Relaxed surfaces of Sn3Ag8 (P21/m)

Miller indices refer to the conventional cell with roughly a = 5.2 Å, b = 4.8 Å, c = 16.8 Å, beta = 99.0°. A slab's termination, or an adsorbate's site, needn't be the most stable one. Unless it was free, the lattice is the bulk crystal's, which may come from another functional.

A (010) slab (32 Ag and 12 Sn atoms), relaxed in r2SCAN:
44
Lattice="5.2289 0 0 -2.5982 16.6221 0 0 0 21.6462" pbc="T T F"
Sn 2.11 15.715 7.011
Sn 2.231 3.822 7.123
Sn 2.192 9.784 7.134
Ag 2.371 0.809 7.218
Ag 4.835 2.42 7.2
Ag -0.398 5.335 7.227
Ag 2.262 6.811 7.226
Ag -0.428 8.335 7.234
Ag -0.449 11.282 7.274
Ag 2.215 12.774 7.288
Ag -0.53 14.394 7.273
Sn 0.491 0.755 9.432
Ag 3.141 2.328 9.633
Ag 0.521 3.802 9.65
Ag 3.091 5.253 9.617
Sn 0.434 6.832 9.556
Ag 3.073 8.362 9.633
Sn 0.35 12.859 9.559
Ag 0.463 9.829 9.676
Ag 3.047 11.279 9.659
Ag -2.246 14.377 9.692
Ag 0.458 15.886 9.664
Ag 2.173 0.736 11.982
Ag 4.876 2.245 11.955
Ag -0.416 5.343 11.987
Ag 2.168 6.793 11.971
Ag -0.442 8.261 12.014
Ag -0.461 11.37 12.03
Ag 2.11 12.82 11.997
Ag -0.51 14.294 12.013
Sn 2.281 3.763 12.087
Sn 2.197 9.791 12.09
Sn 2.14 15.868 12.214
Ag 3.161 2.228 14.373
Ag 0.415 3.849 14.358
Ag 3.079 5.34 14.372
Ag 3.058 8.287 14.412
Ag 0.369 9.812 14.42
Ag 3.029 11.287 14.42
Ag -2.205 14.202 14.446
Ag 0.259 15.813 14.429
Sn 0.438 6.838 14.512
Sn 0.4 12.8 14.523
Sn 0.521 0.908 14.636

A (010) slab with H2O added as an adsorbate (64 Ag, 2 H, 1 O and 24 Sn atoms), relaxed in r2SCAN with the first 44 atoms held:
91
Lattice="10.4579 0 0 -2.5982 16.6221 0 0 0 21.6462" pbc="T T F"
Sn 2.11 15.715 5.761
Sn 7.339 15.715 5.761
Sn 2.231 3.822 5.873
Sn 7.46 3.822 5.873
Sn 2.192 9.784 5.884
Sn 7.421 9.784 5.884
Ag 2.371 0.809 5.968
Ag 7.6 0.809 5.968
Ag 4.835 2.42 5.95
Ag 10.064 2.42 5.95
Ag -0.398 5.335 5.977
Ag 4.831 5.335 5.977
Ag 2.262 6.811 5.976
Ag 7.491 6.811 5.976
Ag -0.428 8.335 5.984
Ag 4.801 8.335 5.984
Ag -0.449 11.282 6.024
Ag 4.78 11.282 6.024
Ag 2.215 12.774 6.038
Ag 7.444 12.774 6.038
Ag -0.53 14.394 6.023
Ag 4.699 14.394 6.023
Sn 0.491 0.755 8.182
Sn 5.72 0.755 8.182
Sn 0.434 6.832 8.306
Sn 5.663 6.832 8.306
Sn 0.35 12.859 8.309
Sn 5.579 12.859 8.309
Ag 3.141 2.328 8.383
Ag 8.37 2.328 8.383
Ag 0.521 3.802 8.4
Ag 5.75 3.802 8.4
Ag 3.091 5.253 8.367
Ag 8.32 5.253 8.367
Ag 3.073 8.362 8.383
Ag 8.302 8.362 8.383
Ag 0.463 9.829 8.426
Ag 5.692 9.829 8.426
Ag 3.047 11.279 8.409
Ag 8.276 11.279 8.409
Ag -2.246 14.377 8.442
Ag 2.983 14.377 8.442
Ag 0.458 15.886 8.414
Ag 5.687 15.886 8.414
Ag 2.176 0.738 10.748
Ag 7.396 0.728 10.735
Ag -0.343 2.244 10.701
Ag 4.88 2.239 10.708
Ag 4.815 5.356 10.735
Ag 2.157 6.796 10.719
Ag 7.393 6.781 10.748
Ag 2.104 12.821 10.749
Sn 2.309 3.77 10.818
Sn 7.535 3.769 10.849
Ag -0.425 5.355 10.765
Ag -0.442 8.273 10.766
Ag 4.791 8.269 10.768
Sn 2.206 9.798 10.827
Sn 7.434 9.791 10.83
Ag -0.465 11.372 10.781
Ag 4.766 11.371 10.781
Ag 7.335 12.821 10.751
Ag -0.505 14.296 10.769
Ag 4.725 14.29 10.768
Sn 2.164 15.871 10.962
Sn 7.396 15.877 10.964
Ag 3.157 2.238 13.132
Ag 8.41 2.183 13.1
Ag 0.458 3.828 13.086
Ag 5.631 3.844 13.087
Ag 3.081 5.35 13.122
Ag 8.298 5.315 13.179
Sn 0.453 6.864 13.249
Ag 3.058 8.3 13.159
Ag 8.29 8.285 13.162
Ag 0.38 9.822 13.179
Ag 5.606 9.823 13.179
Ag 3.028 11.287 13.174
Ag 8.257 11.282 13.173
Ag -2.204 14.206 13.198
Ag 3.021 14.206 13.197
Ag 0.283 15.807 13.185
Ag 5.501 15.796 13.181
Sn 5.65 6.864 13.264
Sn 0.4 12.789 13.283
Sn 5.63 12.79 13.284
Sn 0.536 0.902 13.418
Sn 5.756 0.915 13.406
H 8.766 3.933 15.723
O 8.447 4.844 15.7
H 9.209 5.376 15.957

A (010) slab with NH3 added as an adsorbate (64 Ag, 3 H, 1 N and 24 Sn atoms), relaxed in r2SCAN with the first 44 atoms held:
92
Lattice="10.4579 0 0 -2.5982 16.6221 0 0 0 21.6462" pbc="T T F"
Sn 2.11 15.715 5.761
Sn 7.339 15.715 5.761
Sn 2.231 3.822 5.873
Sn 7.46 3.822 5.873
Sn 2.192 9.784 5.884
Sn 7.421 9.784 5.884
Ag 2.371 0.809 5.968
Ag 7.6 0.809 5.968
Ag 4.835 2.42 5.95
Ag 10.064 2.42 5.95
Ag -0.398 5.335 5.977
Ag 4.831 5.335 5.977
Ag 2.262 6.811 5.976
Ag 7.491 6.811 5.976
Ag -0.428 8.335 5.984
Ag 4.801 8.335 5.984
Ag -0.449 11.282 6.024
Ag 4.78 11.282 6.024
Ag 2.215 12.774 6.038
Ag 7.444 12.774 6.038
Ag -0.53 14.394 6.023
Ag 4.699 14.394 6.023
Sn 0.491 0.755 8.182
Sn 5.72 0.755 8.182
Sn 0.434 6.832 8.306
Sn 5.663 6.832 8.306
Sn 0.35 12.859 8.309
Sn 5.579 12.859 8.309
Ag 3.141 2.328 8.383
Ag 8.37 2.328 8.383
Ag 0.521 3.802 8.4
Ag 5.75 3.802 8.4
Ag 3.091 5.253 8.367
Ag 8.32 5.253 8.367
Ag 3.073 8.362 8.383
Ag 8.302 8.362 8.383
Ag 0.463 9.829 8.426
Ag 5.692 9.829 8.426
Ag 3.047 11.279 8.409
Ag 8.276 11.279 8.409
Ag -2.246 14.377 8.442
Ag 2.983 14.377 8.442
Ag 0.458 15.886 8.414
Ag 5.687 15.886 8.414
Ag 2.165 0.721 10.733
Ag -0.349 2.229 10.7
Ag 4.888 2.243 10.697
Ag -0.417 5.365 10.726
Ag 7.384 6.797 10.715
Ag 7.332 12.818 10.75
Ag 7.403 0.732 10.751
Sn 7.546 3.771 10.81
Ag 4.796 5.358 10.789
Ag 2.172 6.765 10.776
Ag -0.437 8.277 10.762
Ag 4.789 8.276 10.761
Sn 2.207 9.789 10.827
Sn 7.428 9.799 10.826
Ag -0.463 11.37 10.78
Ag 4.763 11.372 10.781
Ag 2.107 12.821 10.753
Ag -0.505 14.287 10.768
Ag 4.723 14.293 10.77
Sn 2.316 3.772 10.861
Sn 2.167 15.874 10.958
Sn 7.393 15.865 10.959
Ag 3.192 2.152 13.092
Ag 8.381 2.228 13.13
Ag 0.375 3.838 13.06
Ag 5.715 3.801 13.076
Ag 8.305 5.355 13.12
Ag 3.095 5.254 13.232
Sn 0.406 6.877 13.243
Sn 5.693 6.87 13.243
Ag 3.065 8.28 13.153
Ag 8.284 8.308 13.154
Ag 0.378 9.831 13.179
Ag 5.607 9.824 13.181
Ag 3.027 11.282 13.172
Ag 8.256 11.289 13.174
Ag -2.211 14.206 13.2
Ag 3.026 14.211 13.201
Ag 0.273 15.788 13.184
Ag 5.523 15.798 13.188
Sn 0.401 12.792 13.284
Sn 5.628 12.787 13.286
Sn 0.526 0.913 13.404
Sn 5.77 0.875 13.422
N 3.035 4.987 15.611
H 3.429 4.102 15.908
H 2.079 5.032 15.947
H 3.559 5.729 16.06
